Relaxed crystal structures

Ti3CrFe4 (Im-3m), relaxed in PBEsol:
{"group": "Im-3m", "cell": {"a": 5.768}, "sites": [["Fe", "8c", 0.25, 0.25, 0.25], ["Cr", "2a", 0, 0, 0], ["Ti", "6b", 0, 0.5, 0.5]]}

Ti7CrFe8 (Pm-3m), relaxed in PBEsol:
{"group": "Pm-3m", "cell": {"a": 5.8}, "sites": [["Fe", "8g", 0.2485, 0.2485, 0.2485], ["Cr", "1a", 0, 0, 0], ["Ti", "1b", 0.5, 0.5, 0.5], ["Ti", "3c", 0, 0.5, 0.5], ["Ti", "3d", 0.5, 0, 0]]}
